Relaxed structures: Fm-3m SrO(100) on Fm-3m LaN(100)

1 cell of SrO(100) on 1 of LaN(100), with [01-1] along [011]; the film is strained by +2.7% and +2.7% in the plane and −1.2% along its normal. The learned potential PET-MAD placed the film on the substrate, for up to three pairs of terminations. DFT then relaxed up to 6 Å on each side of the interface, with the rest of the substrate held and the rest of the film rigid, and the same atoms of each slab alone.

The interface (9 La, 9 N, 7 O and 7 Sr atoms), relaxed in r2SCAN+rVV10:
32
Lattice="3.7406 0 0 0 3.7406 0 0 0 51.84" pbc="T T F"
La 0.002 0.002 6.583
N 1.864 1.858 6.677
N 3.737 0.003 9.029
La 1.873 1.87 9.11
La 0 0 11.704
N 1.87 1.87 11.704
N 0 0 14.35
La 1.87 1.87 14.35
La 0 0 16.994
N 1.87 1.87 16.994
N 0 0 19.64
La 1.87 1.87 19.64
La 0 0 22.285
N 1.87 1.87 22.285
La 1.875 1.866 24.935
N 3.732 0.009 24.974
N 1.855 1.884 27.493
La 0.005 3.735 27.549
O 3.738 0.002 30.155
Sr 1.87 1.87 30.166
Sr 3.739 0.001 32.7
O 1.868 1.872 32.71
O 3.739 0.001 35.235
Sr 1.868 1.871 35.235
Sr 3.739 0.001 37.779
O 1.868 1.871 37.779
O 3.739 0.001 40.324
Sr 1.868 1.871 40.324
Sr 0 0.004 42.871
O 1.864 1.871 42.875
O 3.736 3.735 45.321
Sr 1.867 1.872 45.377

The strained slab of Fm-3m SrO(100) alone (7 O and 7 Sr atoms), relaxed in r2SCAN+rVV10:
14
Lattice="3.7406 0 0 0 3.7406 0 0 0 28.8" pbc="T T F"
Sr 1.866 1.869 6.812
O 3.736 3.736 6.863
O 1.866 1.868 9.293
Sr 3.736 3.739 9.318
Sr 1.867 1.868 11.856
O 3.737 3.739 11.856
O 1.867 1.868 14.4
Sr 3.737 3.739 14.4
Sr 1.867 1.868 16.945
O 3.737 3.739 16.945
Sr 3.739 0.001 19.492
O 1.863 1.868 19.496
O 3.735 3.732 21.942
Sr 1.865 1.869 21.998
